Relaxed structures from a DFT study of an adlayer of Al(CH3) on Pt(111)

They can include metastable forms and reference structures, such as a clean host or a free molecule. Learned potentials proposed many of the starting structures, and made any amorphous part.

A slab (Al10C10H30Pt76), relaxed in rev-vdW-DF2 with the first 38 atoms held:
126
Lattice="12.1874 0 0 -6.0937 10.5546 0 0 0 25" pbc="T T F"
Pt 0 0 6
Pt 4.811 0.555 6
Pt 9.622 1.111 6
Pt 2.245 1.667 6
Pt 7.056 2.222 6
Pt -0.321 2.777 6
Pt 4.49 3.333 6
Pt 9.301 3.889 6
Pt 1.924 4.444 6
Pt 6.735 5 6
Pt -0.641 5.555 6
Pt 4.169 6.111 6
Pt -3.207 6.666 6
Pt 1.604 7.222 6
Pt 6.414 7.777 6
Pt -0.962 8.333 6
Pt 3.849 8.888 6
Pt -3.528 9.444 6
Pt 1.283 9.999 6
Pt 3.207 0.37 8.283
Pt 8.018 0.926 8.283
Pt 0.641 1.481 8.283
Pt 5.452 2.037 8.283
Pt 10.263 2.592 8.283
Pt 2.886 3.148 8.283
Pt 7.697 3.703 8.283
Pt 0.321 4.259 8.283
Pt 5.132 4.814 8.283
Pt -2.245 5.37 8.283
Pt 2.566 5.925 8.283
Pt 7.377 6.481 8.283
Pt 0 7.036 8.283
Pt 4.811 7.592 8.283
Pt -2.566 8.147 8.283
Pt 2.245 8.703 8.283
Pt -5.132 9.258 8.283
Pt -0.321 9.814 8.283
Pt 4.49 10.369 8.283
Pt 5.736 6.208 10.534
Pt 0.626 8.576 10.524
Pt 2.93 10.193 10.539
Pt 1.6 0.134 10.59
Pt 6.449 0.775 10.579
Pt 11.305 1.297 10.589
Pt 3.858 1.85 10.603
Pt 8.719 2.425 10.567
Pt 1.312 2.949 10.648
Pt 6.076 3.47 10.622
Pt -1.224 4.088 10.556
Pt 3.476 4.622 10.619
Pt 8.334 5.131 10.607
Pt 0.938 5.757 10.561
Pt -1.657 6.905 10.554
Pt 3.211 7.404 10.552
Pt -4.168 7.917 10.607
Pt 5.47 9.043 10.561
Pt -1.97 9.68 10.593
Pt 9.769 1.06 12.833
Pt 1.514 7.378 12.801
Pt 6.293 7.573 12.79
Pt 2.468 1.191 12.946
Pt -0.739 5.921 12.875
Pt -0.844 8.721 12.859
Pt 3.884 8.913 12.945
Pt 1.46 10.097 12.925
Pt 5.147 0.877 13.039
Pt 9.774 3.755 12.968
Pt 6.384 4.89 12.958
Pt 0.027 2.441 13.126
Pt 7.409 2.427 13.052
Pt 4.091 3.362 13.051
Pt 1.615 4.664 13.096
Pt 3.94 6.169 13.053
Pt -3.466 6.282 13.091
Pt 6.229 10.267 13.054
Pt -3.491 8.965 13.207
Al -1.841 7.357 14.619
Al 2.171 2.881 14.674
Al -0.549 4.278 14.658
Al 8.092 4.333 14.654
Al 6.873 0.881 14.83
Al 11.133 0.91 14.808
Al 2.877 7.665 14.767
Al 6.901 8.665 14.848
Al -2.419 10.515 14.75
Al 4.857 4.83 14.865
C -1.26 7.511 16.498
C 2.273 2.986 16.643
C 8.125 4.183 16.62
C -0.645 4.322 16.628
H -0.409 6.836 16.649
C 10.868 0.722 16.745
C 2.602 7.781 16.706
H -0.894 8.532 16.677
C -2.664 10.532 16.709
C 6.953 0.771 16.788
C 4.885 4.996 16.822
C 6.756 8.335 16.774
H 2.452 0.431 16.922
H 8.924 3.488 16.917
H 2.017 8.683 16.94
H 3.242 2.626 17.01
H 7.182 3.786 17.013
H 2.158 4.029 16.965
H -1.546 4.843 16.971
H 5.739 8.019 17.048
H 4.338 10.29 16.969
H 7.99 0.858 17.143
H 10.181 1.49 17.13
H 1.484 2.4 17.137
H -0.655 3.31 17.054
H 0.223 4.847 17.05
H 8.316 5.148 17.117
H 5.689 5.678 17.134
H 2.03 6.91 17.064
H 7.45 7.525 17.053
H -2.675 9.519 17.126
H 0.452 10.369 17.15
H 4.189 0.561 17.249
H 3.93 5.399 17.187
H -0.374 0.806 17.304
H 6.369 1.581 17.252
H 5.046 4.028 17.318
H -2.021 7.279 17.26
H 3.543 7.825 17.274
H -5.176 9.219 17.374

A slab (Al11C11H33Pt76), relaxed in rev-vdW-DF2 with the first 38 atoms held:
131
Lattice="12.1874 0 0 -6.0937 10.5546 0 0 0 25" pbc="T T F"
Pt 0 0 6
Pt 4.811 0.555 6
Pt 9.622 1.111 6
Pt 2.245 1.667 6
Pt 7.056 2.222 6
Pt -0.321 2.777 6
Pt 4.49 3.333 6
Pt 9.301 3.889 6
Pt 1.924 4.444 6
Pt 6.735 5 6
Pt -0.641 5.555 6
Pt 4.169 6.111 6
Pt -3.207 6.666 6
Pt 1.604 7.222 6
Pt 6.414 7.777 6
Pt -0.962 8.333 6
Pt 3.849 8.888 6
Pt -3.528 9.444 6
Pt 1.283 9.999 6
Pt 3.207 0.37 8.283
Pt 8.018 0.926 8.283
Pt 0.641 1.481 8.283
Pt 5.452 2.037 8.283
Pt 10.263 2.592 8.283
Pt 2.886 3.148 8.283
Pt 7.697 3.703 8.283
Pt 0.321 4.259 8.283
Pt 5.132 4.814 8.283
Pt -2.245 5.37 8.283
Pt 2.566 5.925 8.283
Pt 7.377 6.481 8.283
Pt 0 7.036 8.283
Pt 4.811 7.592 8.283
Pt -2.566 8.147 8.283
Pt 2.245 8.703 8.283
Pt -5.132 9.258 8.283
Pt -0.321 9.814 8.283
Pt 4.49 10.369 8.283
Pt 1.706 0.194 10.535
Pt 5.5 9.062 10.484
Pt 2.892 10.241 10.517
Pt 6.398 0.74 10.578
Pt 11.257 1.329 10.554
Pt 8.626 2.391 10.643
Pt 1.354 2.992 10.553
Pt 6.044 3.538 10.591
Pt -1.304 4.014 10.568
Pt 3.489 4.672 10.631
Pt 8.314 5.12 10.612
Pt 0.897 5.789 10.557
Pt 5.741 6.284 10.58
Pt -1.621 6.782 10.637
Pt 3.154 7.442 10.578
Pt -4.147 7.901 10.575
Pt -1.918 9.555 10.574
Pt 3.889 1.862 10.652
Pt 0.612 8.536 10.664
Pt -5.924 10.508 12.717
Pt 4.021 9.135 12.754
Pt 0.168 2.637 12.938
Pt 1.746 4.903 12.934
Pt 6.389 7.787 12.88
Pt 6.463 2.261 12.997
Pt 6.457 5.023 13.03
Pt -1.001 5.104 13.025
Pt 4.095 6.349 12.999
Pt -3.387 6.476 13.018
Pt -3.459 9.183 12.975
Pt 1.651 10.438 12.96
Pt -1.045 10.518 12.961
Pt 2.59 1.322 13.082
Pt 10.054 1.264 13.145
Pt 8.856 3.672 13.113
Pt 1.719 7.663 13.118
Pt 4.073 3.56 13.174
Pt -0.968 7.799 13.181
Al 1.954 3.157 14.646
Al 4.631 1.63 14.666
Al 8.149 1.674 14.675
Al -1.428 3.212 14.684
Al 0.455 6.175 14.676
Al 0.381 9.266 14.675
Al 3.57 7.977 14.787
Al -4.677 10.418 14.751
Al 4.878 5.047 14.918
Al 8.034 5.135 14.9
Al -2.668 7.939 14.903
C 4.582 1.303 16.613
C 8.022 1.776 16.641
C -1.283 2.982 16.64
C 2.059 3.187 16.616
C 0.328 6.089 16.643
C 0.639 9.232 16.633
C -5.233 10.365 16.629
C 3.902 8.372 16.678
H 0.016 0.503 16.76
C -2.77 8.218 16.847
H 5.247 0.478 16.883
H 3.563 1.021 16.912
H 10.591 1.958 16.886
H 3.106 3.25 16.923
C 4.771 5.203 16.874
C 8.018 5.313 16.859
H 4.964 8.199 16.901
H 1.342 8.432 16.886
H 3.689 9.437 16.86
H 6.595 9.356 16.87
H 6.988 1.68 16.988
H 8.406 2.732 17.006
H -0.25 3.093 16.976
H 1.545 4.05 17.049
H -0.147 5.155 16.963
H -0.289 6.912 17.016
H 1.063 10.164 17.013
H 8.624 0.989 17.12
H 1.643 2.278 17.068
H 1.307 6.166 17.142
H -2.398 9.223 17.091
H 4.869 2.173 17.221
H -1.905 3.669 17.229
H 3.727 5.365 17.18
H 5.366 6.045 17.247
H 7.513 6.242 17.153
H -3.801 8.151 17.211
H -0.287 9.03 17.184
H 7.49 4.482 17.343
H 9.042 5.353 17.257
H 1.646 0.069 17.351
H 5.132 4.292 17.373
H -2.172 7.484 17.404
H 3.309 7.772 17.381

A slab (Al11C11H33Pt76), relaxed in rev-vdW-DF2 with the first 38 atoms held:
131
Lattice="12.1874 0 0 -6.0937 10.5546 0 0 0 25" pbc="T T F"
Pt 0 0 6
Pt 4.811 0.555 6
Pt 9.622 1.111 6
Pt 2.245 1.667 6
Pt 7.056 2.222 6
Pt -0.321 2.777 6
Pt 4.49 3.333 6
Pt 9.301 3.889 6
Pt 1.924 4.444 6
Pt 6.735 5 6
Pt -0.641 5.555 6
Pt 4.169 6.111 6
Pt -3.207 6.666 6
Pt 1.604 7.222 6
Pt 6.414 7.777 6
Pt -0.962 8.333 6
Pt 3.849 8.888 6
Pt -3.528 9.444 6
Pt 1.283 9.999 6
Pt 3.207 0.37 8.283
Pt 8.018 0.926 8.283
Pt 0.641 1.481 8.283
Pt 5.452 2.037 8.283
Pt 10.263 2.592 8.283
Pt 2.886 3.148 8.283
Pt 7.697 3.703 8.283
Pt 0.321 4.259 8.283
Pt 5.132 4.814 8.283
Pt -2.245 5.37 8.283
Pt 2.566 5.925 8.283
Pt 7.377 6.481 8.283
Pt 0 7.036 8.283
Pt 4.811 7.592 8.283
Pt -2.566 8.147 8.283
Pt 2.245 8.703 8.283
Pt -5.132 9.258 8.283
Pt -0.321 9.814 8.283
Pt 4.49 10.369 8.283
Pt -1.349 4.06 10.524
Pt 0.953 5.636 10.494
Pt -1.653 6.898 10.518
Pt 0.651 8.511 10.533
Pt 1.655 0.197 10.596
Pt 6.486 0.764 10.611
Pt 11.228 1.278 10.582
Pt 3.916 1.858 10.636
Pt 8.689 2.408 10.647
Pt 1.279 2.882 10.625
Pt 6.17 3.545 10.568
Pt 3.531 4.544 10.557
Pt 8.303 5.238 10.618
Pt 5.733 6.348 10.557
Pt 3.22 7.368 10.577
Pt -4.205 8.023 10.608
Pt -1.893 9.682 10.586
Pt 2.902 10.137 10.58
Pt 5.442 9.102 10.656
Pt -0.792 5.606 12.739
Pt 1.465 7.018 12.745
Pt 6.612 5.511 12.95
Pt 3.873 5.767 12.926
Pt -0.912 8.336 12.857
Pt 0.385 0.5 13.018
Pt 5.116 0.515 13.046
Pt 9.873 0.609 12.973
Pt -0.852 2.89 12.96
Pt 5.02 3.267 12.986
Pt 1.511 4.316 12.972
Pt -3.207 6.908 12.979
Pt -3.299 9.686 13.044
Pt 1.436 9.71 13.007
Pt 7.464 1.94 13.111
Pt 6.537 8.288 13.11
Pt 2.712 1.928 13.183
Pt 8.942 4.198 13.176
Pt 3.849 8.428 13.184
Al 3.336 4.052 14.632
Al 9.556 2.333 14.679
Al 0.786 2.409 14.67
Al 6.806 3.776 14.667
Al 5.287 6.801 14.658
Al 5.124 9.908 14.695
Al -2.026 5.632 14.781
Al 2.032 8.082 14.815
Al 6.729 0.426 14.903
Al 3.551 0.488 14.941
Al -3.951 8.21 14.888
C 0.756 2.334 16.641
C 9.579 2.518 16.646
C 6.67 3.766 16.637
C 3.207 4.258 16.59
C 5.316 6.868 16.631
C -1.47 5.731 16.657
C 1.748 7.625 16.698
C 4.93 9.998 16.658
C 6.86 0.149 16.847
H -0.639 5.026 16.811
C -3.775 8.043 16.84
C 3.627 0.455 16.904
H 9.185 3.505 16.914
H 2.168 4.489 16.862
H 3.835 5.077 16.947
H 2.018 6.571 16.851
H -1.093 6.741 16.866
H 0.682 7.729 16.945
H 10.611 0.41 16.96
H 0.196 1.459 16.987
H 1.768 2.255 17.044
H 5.63 3.879 16.965
H 4.305 7.033 17.026
H 5.932 7.701 16.977
H 4.232 9.222 16.998
H 10.592 2.458 17.053
H 7.054 2.834 17.061
H 0.302 3.231 17.085
H 3.497 3.352 17.138
H 7.258 4.586 17.078
H 5.714 5.957 17.087
H 0.213 9.805 17.145
H 1.817 10.552 17.136
H 8.962 1.772 17.162
H 8.089 7.043 17.166
H -2.733 8.179 17.154
H 5.873 9.851 17.205
H 2.622 0.376 17.339
H 4.094 1.374 17.287
H -1.876 10.162 17.271
H 6.46 0.991 17.426
H -2.258 5.503 17.386
H 2.318 8.24 17.406
H -4.384 8.785 17.375

A slab (Al11C11H33Pt76), relaxed in rev-vdW-DF2 with the first 38 atoms held:
131
Lattice="12.1874 0 0 -6.0937 10.5546 0 0 0 25" pbc="T T F"
Pt 0 0 6
Pt 4.811 0.555 6
Pt 9.622 1.111 6
Pt 2.245 1.667 6
Pt 7.056 2.222 6
Pt -0.321 2.777 6
Pt 4.49 3.333 6
Pt 9.301 3.889 6
Pt 1.924 4.444 6
Pt 6.735 5 6
Pt -0.641 5.555 6
Pt 4.169 6.111 6
Pt -3.207 6.666 6
Pt 1.604 7.222 6
Pt 6.414 7.777 6
Pt -0.962 8.333 6
Pt 3.849 8.888 6
Pt -3.528 9.444 6
Pt 1.283 9.999 6
Pt 3.207 0.37 8.283
Pt 8.018 0.926 8.283
Pt 0.641 1.481 8.283
Pt 5.452 2.037 8.283
Pt 10.263 2.592 8.283
Pt 2.886 3.148 8.283
Pt 7.697 3.703 8.283
Pt 0.321 4.259 8.283
Pt 5.132 4.814 8.283
Pt -2.245 5.37 8.283
Pt 2.566 5.925 8.283
Pt 7.377 6.481 8.283
Pt 0 7.036 8.283
Pt 4.811 7.592 8.283
Pt -2.566 8.147 8.283
Pt 2.245 8.703 8.283
Pt -5.132 9.258 8.283
Pt -0.321 9.814 8.283
Pt 4.49 10.369 8.283
Pt 1.698 0.189 10.538
Pt 5.512 9.046 10.509
Pt 2.911 10.232 10.503
Pt 6.397 0.75 10.568
Pt 11.267 1.32 10.553
Pt 3.887 1.862 10.649
Pt 8.63 2.387 10.641
Pt 1.359 2.996 10.551
Pt 6.044 3.549 10.591
Pt -1.303 4.007 10.567
Pt 3.504 4.679 10.627
Pt 8.31 5.118 10.61
Pt 0.896 5.792 10.552
Pt 5.754 6.308 10.621
Pt -1.633 6.781 10.629
Pt 3.177 7.432 10.577
Pt -4.178 7.888 10.605
Pt 0.606 8.548 10.633
Pt -1.933 9.552 10.568
Pt -5.934 10.49 12.719
Pt 3.992 9.106 12.76
Pt 0.17 2.625 12.927
Pt 1.764 4.889 12.914
Pt -3.428 9.161 12.946
Pt 1.659 10.445 12.91
Pt 6.468 2.26 12.994
Pt 6.45 5.022 13.016
Pt -0.981 5.1 13.014
Pt -3.374 6.467 13.007
Pt 1.731 7.656 13.013
Pt -1.022 10.5 12.952
Pt 2.587 1.288 13.084
Pt 10.06 1.26 13.143
Pt 8.862 3.675 13.113
Pt 4.081 6.351 13.059
Pt 4.072 3.532 13.153
Pt -0.942 7.786 13.168
Pt 6.406 7.807 13.264
Al 1.954 3.13 14.632
Al 0.523 6.186 14.641
Al 0.483 9.223 14.635
Al 4.632 1.6 14.655
Al 8.156 1.668 14.665
Al -1.419 3.218 14.677
Al -4.68 10.309 14.743
Al 4.497 8.054 14.841
Al 4.873 4.97 14.921
Al 8.012 5.153 14.892
Al -2.639 7.921 14.892
C 4.628 1.25 16.598
C 8.051 1.788 16.631
C -1.259 3.006 16.633
C 2.082 3.151 16.6
C 0.423 6.095 16.608
C 0.79 9.211 16.581
C -5.148 10.349 16.648
H 5.306 0.423 16.834
H 0.097 0.481 16.788
C -2.673 8.192 16.838
H 1.528 8.432 16.799
C 4.213 8.38 16.756
H 3.619 0.958 16.915
H 10.637 1.978 16.89
H 3.133 3.162 16.897
C 4.783 5.125 16.88
H -0.063 5.166 16.928
C 8.018 5.333 16.852
H 3.943 9.436 16.911
H 1.201 10.156 16.941
H 7.026 1.664 16.998
H 1.628 2.259 17.048
H 8.41 2.763 16.972
H -0.227 3.14 16.963
H 1.614 4.033 17.045
H -0.171 6.926 16.999
H 6.72 9.353 16.977
H 8.686 1.03 17.113
H 1.414 6.151 17.086
H 7.527 6.27 17.145
H 3.398 7.755 17.146
H -2.261 9.182 17.076
H 4.927 2.11 17.213
H -1.891 3.686 17.219
H 3.743 5.307 17.185
H 9.046 5.362 17.241
H -3.691 8.15 17.241
H -0.108 8.985 17.169
H 1.765 0.113 17.305
H 7.485 4.51 17.345
H 5.395 5.953 17.254
H 5.127 4.207 17.377
H -2.076 7.434 17.363
H 5.107 8.165 17.357

A slab (Al11C11H33Pt76), relaxed in rev-vdW-DF2 with the first 38 atoms held:
131
Lattice="12.1874 0 0 -6.0937 10.5546 0 0 0 25" pbc="T T F"
Pt 0 0 6
Pt 4.811 0.555 6
Pt 9.622 1.111 6
Pt 2.245 1.667 6
Pt 7.056 2.222 6
Pt -0.321 2.777 6
Pt 4.49 3.333 6
Pt 9.301 3.889 6
Pt 1.924 4.444 6
Pt 6.735 5 6
Pt -0.641 5.555 6
Pt 4.169 6.111 6
Pt -3.207 6.666 6
Pt 1.604 7.222 6
Pt 6.414 7.777 6
Pt -0.962 8.333 6
Pt 3.849 8.888 6
Pt -3.528 9.444 6
Pt 1.283 9.999 6
Pt 3.207 0.37 8.283
Pt 8.018 0.926 8.283
Pt 0.641 1.481 8.283
Pt 5.452 2.037 8.283
Pt 10.263 2.592 8.283
Pt 2.886 3.148 8.283
Pt 7.697 3.703 8.283
Pt 0.321 4.259 8.283
Pt 5.132 4.814 8.283
Pt -2.245 5.37 8.283
Pt 2.566 5.925 8.283
Pt 7.377 6.481 8.283
Pt 0 7.036 8.283
Pt 4.811 7.592 8.283
Pt -2.566 8.147 8.283
Pt 2.245 8.703 8.283
Pt -5.132 9.258 8.283
Pt -0.321 9.814 8.283
Pt 4.49 10.369 8.283
Pt -1.335 4.038 10.514
Pt 8.292 5.2 10.549
Pt -1.62 6.89 10.484
Pt -4.227 8.046 10.542
Pt 1.661 0.221 10.583
Pt 6.483 0.741 10.611
Pt 11.23 1.274 10.584
Pt 3.917 1.86 10.633
Pt 8.688 2.377 10.633
Pt 6.156 3.526 10.567
Pt 3.523 4.547 10.562
Pt 0.96 5.665 10.568
Pt 5.716 6.346 10.555
Pt 3.191 7.35 10.629
Pt 0.668 8.483 10.581
Pt -1.881 9.669 10.579
Pt 2.898 10.123 10.597
Pt 1.287 2.916 10.651
Pt 5.424 9.099 10.66
Pt -0.947 5.558 12.747
Pt -3.253 6.829 12.725
Pt 6.614 5.472 12.928
Pt 3.865 5.731 12.939
Pt -0.961 8.289 12.882
Pt 0.374 0.459 12.972
Pt 5.084 0.483 13.024
Pt 9.865 0.586 13.025
Pt -0.871 2.86 12.963
Pt 5.03 3.237 13.001
Pt 1.419 7.005 12.993
Pt -3.325 9.627 12.992
Pt 1.415 9.705 13.028
Pt 7.462 1.92 13.095
Pt 8.936 4.169 13.117
Pt 1.478 4.29 13.101
Pt 6.553 8.245 13.106
Pt 2.708 1.901 13.176
Pt 3.866 8.403 13.181
Al 0.777 2.294 14.675
Al 9.569 2.38 14.684
Al 6.864 3.768 14.662
Al 3.382 3.995 14.666
Al 5.308 6.763 14.652
Al 5.194 9.86 14.691
Al 0.282 5.705 14.781
Al -3.767 7.961 14.764
Al 3.484 0.389 14.91
Al 6.656 0.459 14.896
Al 2.177 8.293 14.917
C 0.832 2.323 16.647
C 9.679 2.561 16.646
C 6.787 3.734 16.633
C 3.354 4.229 16.627
C 5.506 6.833 16.616
C -3.406 7.558 16.647
C -0.277 5.726 16.66
C 5.156 9.974 16.661
H -1.113 5.021 16.778
H -3.596 6.487 16.822
C 3.381 0.211 16.865
C 6.62 0.294 16.856
H 9.371 3.579 16.923
H 4.02 5.039 16.936
H -0.651 6.726 16.917
H 6.192 7.644 16.882
H -2.345 7.749 16.859
C 2.077 8.007 16.861
H 10.779 0.354 16.988
H 1.866 2.276 16.995
H 10.705 2.424 16.994
H 7.186 2.798 17.031
H 0.395 3.246 17.048
H 5.76 3.839 17.001
H 2.341 4.485 16.964
H 5.921 5.912 17.032
H 0.302 1.475 17.091
H 7.393 4.546 17.06
H 2.483 7.014 17.105
H 4.556 7.037 17.123
H 4.585 9.149 17.094
H 6.167 9.929 17.094
H 2.341 0.026 17.17
H 9.042 1.859 17.2
H 3.659 3.323 17.171
H 1.041 8.034 17.218
H -2.099 9.934 17.23
H 0.067 9.898 17.153
H 7.638 0.314 17.273
H 6.043 1.104 17.32
H 3.722 1.126 17.373
H 0.509 5.468 17.381
H -4.002 8.139 17.363
H 2.642 8.761 17.424

A slab (Al12C12H36Pt76), relaxed in rev-vdW-DF2 with the first 38 atoms held:
136
Lattice="12.1874 0 0 -6.0937 10.5546 0 0 0 25" pbc="T T F"
Pt 0 0 6
Pt 4.811 0.555 6
Pt 9.622 1.111 6
Pt 2.245 1.667 6
Pt 7.056 2.222 6
Pt -0.321 2.777 6
Pt 4.49 3.333 6
Pt 9.301 3.889 6
Pt 1.924 4.444 6
Pt 6.735 5 6
Pt -0.641 5.555 6
Pt 4.169 6.111 6
Pt -3.207 6.666 6
Pt 1.604 7.222 6
Pt 6.414 7.777 6
Pt -0.962 8.333 6
Pt 3.849 8.888 6
Pt -3.528 9.444 6
Pt 1.283 9.999 6
Pt 3.207 0.37 8.283
Pt 8.018 0.926 8.283
Pt 0.641 1.481 8.283
Pt 5.452 2.037 8.283
Pt 10.263 2.592 8.283
Pt 2.886 3.148 8.283
Pt 7.697 3.703 8.283
Pt 0.321 4.259 8.283
Pt 5.132 4.814 8.283
Pt -2.245 5.37 8.283
Pt 2.566 5.925 8.283
Pt 7.377 6.481 8.283
Pt 0 7.036 8.283
Pt 4.811 7.592 8.283
Pt -2.566 8.147 8.283
Pt 2.245 8.703 8.283
Pt -5.132 9.258 8.283
Pt -0.321 9.814 8.283
Pt 4.49 10.369 8.283
Pt -1.3 4.003 10.55
Pt 0.912 5.796 10.549
Pt 1.663 0.188 10.584
Pt 6.415 0.741 10.551
Pt 11.28 1.309 10.611
Pt 3.883 1.847 10.637
Pt 8.645 2.375 10.64
Pt 1.354 2.983 10.55
Pt 6.046 3.546 10.556
Pt 3.493 4.668 10.608
Pt 8.316 5.128 10.585
Pt 5.741 6.302 10.566
Pt -1.617 6.796 10.61
Pt 3.181 7.455 10.586
Pt -4.156 7.921 10.566
Pt 0.628 8.551 10.639
Pt 5.484 9.098 10.566
Pt -1.926 9.563 10.557
Pt 2.944 10.212 10.557
Pt 6.428 2.285 12.93
Pt 0.152 2.683 12.929
Pt 1.765 4.888 12.92
Pt -0.956 5.183 12.932
Pt 6.415 7.77 12.857
Pt -1.024 10.526 12.926
Pt 1.658 10.503 12.921
Pt 6.431 5.026 12.991
Pt 4.107 6.318 12.973
Pt -3.366 6.495 12.977
Pt -3.399 9.149 12.989
Pt 4.04 9.13 12.991
Pt -5.87 10.497 12.977
Pt 2.583 1.301 13.052
Pt 10.02 1.395 13.133
Pt 4.037 3.524 13.129
Pt 8.826 3.769 13.062
Pt 1.75 7.679 13.053
Pt -0.904 7.837 13.132
Al 4.628 1.617 14.631
Al 8.075 1.834 14.631
Al 1.912 3.109 14.63
Al -1.461 3.446 14.635
Al 0.517 6.198 14.63
Al 0.454 9.298 14.627
Al 4.867 4.928 14.89
Al 7.944 5.257 14.868
Al 3.479 7.701 14.862
Al -2.532 7.842 14.891
Al -4.356 10.346 14.863
Al 4.736 10.534 14.892
C 0.907 9.436 16.548
C 4.523 1.153 16.551
C 7.729 2.157 16.552
C 1.732 2.902 16.588
C -1.547 3.704 16.593
C 0.79 6.143 16.587
H 7.844 3.228 16.747
H 1.775 8.8 16.745
C 10.647 0.22 16.836
H 5.26 0.386 16.803
H 3.537 0.724 16.75
H 6.699 1.897 16.809
H 0.937 2.171 16.788
C 4.747 4.649 16.833
H -1.775 4.76 16.793
C 7.743 5.647 16.794
H 1.82 5.814 16.786
C 3.92 7.68 16.788
C -2.232 7.879 16.835
C -4.596 9.975 16.788
H 1.197 10.458 16.805
H 7.242 6.624 16.898
H 5.017 7.625 16.888
H -5.192 9.053 16.888
H 9.582 0.149 17.095
H 10.994 1.224 17.119
H 2.643 2.53 17.062
H 9.855 3.109 17.067
H -0.605 3.472 17.099
H 1.453 3.833 17.091
H 5.339 3.762 17.093
H 3.704 4.45 17.115
H 0.121 5.44 17.092
H -1.536 7.077 17.117
H 0.664 7.119 17.062
H -1.761 8.837 17.094
H 0.124 9.123 17.249
H 0.967 0.226 17.303
H 8.392 1.638 17.255
H 4.65 1.985 17.255
H 7.136 4.908 17.323
H 8.708 5.703 17.307
H 3.487 6.818 17.303
H 3.587 8.577 17.316
H -3.653 9.815 17.317
H 5.114 5.484 17.433
H -3.138 7.778 17.435
H 5.093 10.039 17.435

A slab (Al12C12H36Pt76), relaxed in rev-vdW-DF2 with the first 38 atoms held:
136
Lattice="12.1874 0 0 -6.0937 10.5546 0 0 0 25" pbc="T T F"
Pt 0 0 6
Pt 4.811 0.555 6
Pt 9.622 1.111 6
Pt 2.245 1.667 6
Pt 7.056 2.222 6
Pt -0.321 2.777 6
Pt 4.49 3.333 6
Pt 9.301 3.889 6
Pt 1.924 4.444 6
Pt 6.735 5 6
Pt -0.641 5.555 6
Pt 4.169 6.111 6
Pt -3.207 6.666 6
Pt 1.604 7.222 6
Pt 6.414 7.777 6
Pt -0.962 8.333 6
Pt 3.849 8.888 6
Pt -3.528 9.444 6
Pt 1.283 9.999 6
Pt 3.207 0.37 8.283
Pt 8.018 0.926 8.283
Pt 0.641 1.481 8.283
Pt 5.452 2.037 8.283
Pt 10.263 2.592 8.283
Pt 2.886 3.148 8.283
Pt 7.697 3.703 8.283
Pt 0.321 4.259 8.283
Pt 5.132 4.814 8.283
Pt -2.245 5.37 8.283
Pt 2.566 5.925 8.283
Pt 7.377 6.481 8.283
Pt 0 7.036 8.283
Pt 4.811 7.592 8.283
Pt -2.566 8.147 8.283
Pt 2.245 8.703 8.283
Pt -5.132 9.258 8.283
Pt -0.321 9.814 8.283
Pt 4.49 10.369 8.283
Pt 5.436 9.054 10.435
Pt 1.604 0.231 10.483
Pt 5.774 6.24 10.529
Pt -4.097 7.949 10.496
Pt 2.857 10.182 10.545
Pt 6.419 0.754 10.641
Pt 11.178 1.351 10.553
Pt 3.856 1.862 10.595
Pt 8.634 2.412 10.623
Pt 1.255 2.992 10.607
Pt 6.106 3.5 10.639
Pt -1.28 4.093 10.649
Pt 3.513 4.591 10.625
Pt 8.354 5.183 10.603
Pt -1.564 6.84 10.649
Pt 3.171 7.325 10.552
Pt 0.651 8.486 10.617
Pt -1.865 9.644 10.571
Pt 0.941 5.719 10.673
Pt 6.487 7.857 12.676
Pt 3.95 8.75 12.724
Pt 6.032 10.481 12.694
Pt -3.599 9.548 12.753
Pt 2.091 1.668 12.922
Pt 4.695 0.6 13.018
Pt 9.641 0.94 12.965
Pt 4.498 3.37 13.014
Pt 9.321 3.909 12.962
Pt 6.86 5.071 13.012
Pt 4.317 6.085 12.962
Pt -3.21 6.837 13.018
Pt -0.967 8.438 13.049
Pt 1.316 9.876 12.96
Pt -0.447 2.694 13.118
Pt 1.9 4.387 13.098
Pt 1.738 7.158 13.098
Pt 7.104 2.153 13.156
Pt -0.663 5.621 13.239
Al 0.483 1.003 14.722
Al 6.012 6.721 14.692
Al 3.054 9.684 14.699
Al 6.284 0.396 14.811
Al 3.539 1.994 14.789
Al 9.093 2.349 14.805
Al 6.129 3.663 14.836
Al -2.731 8.636 14.753
Al 0.291 4.096 14.932
Al -2.666 5.415 14.85
Al 2.904 5.766 14.851
Al 0.153 7.364 14.894
C 0.254 0.474 16.6
C 6.198 7.266 16.57
C 3.221 9.297 16.62
H 6.3 9.932 16.639
C 3.286 2.066 16.745
H 7.131 7.833 16.676
C -2.887 9.021 16.675
C 6.272 0.342 16.785
C 9.278 2.2 16.764
C 6.207 3.838 16.803
C -2.847 5.573 16.81
C 3.143 5.691 16.81
H 5.374 7.934 16.848
H 3.212 8.207 16.754
C 0.228 3.924 16.904
C 0.176 7.42 16.869
H -3.799 9.6 16.862
H 11.491 0.867 16.982
H 2.365 2.616 16.973
H -2.032 9.629 16.995
H 4.166 9.676 17.028
H 9.31 1.147 17.07
H 10.213 2.666 17.096
H 7.109 4.388 17.095
H 3.216 4.643 17.128
H 8.41 6.1 17.054
H 4.064 6.199 17.117
H 5.375 0.822 17.195
H 7.145 0.865 17.195
H 3.188 1.06 17.17
H 0.202 2.872 17.213
H 5.341 4.386 17.194
H -2.017 6.161 17.222
H 1.075 7.933 17.232
H 2.404 9.712 17.22
H 0.202 9.867 17.156
H 1.051 0.809 17.273
H 4.11 2.572 17.259
H 8.453 2.679 17.302
H 6.237 2.858 17.293
H -0.677 4.402 17.299
H 9.329 4.608 17.326
H 0.182 6.407 17.288
H 6.222 6.438 17.288
H -0.698 7.941 17.277
H -2.922 8.127 17.308
H 1.089 4.39 17.396
H 2.314 6.151 17.358
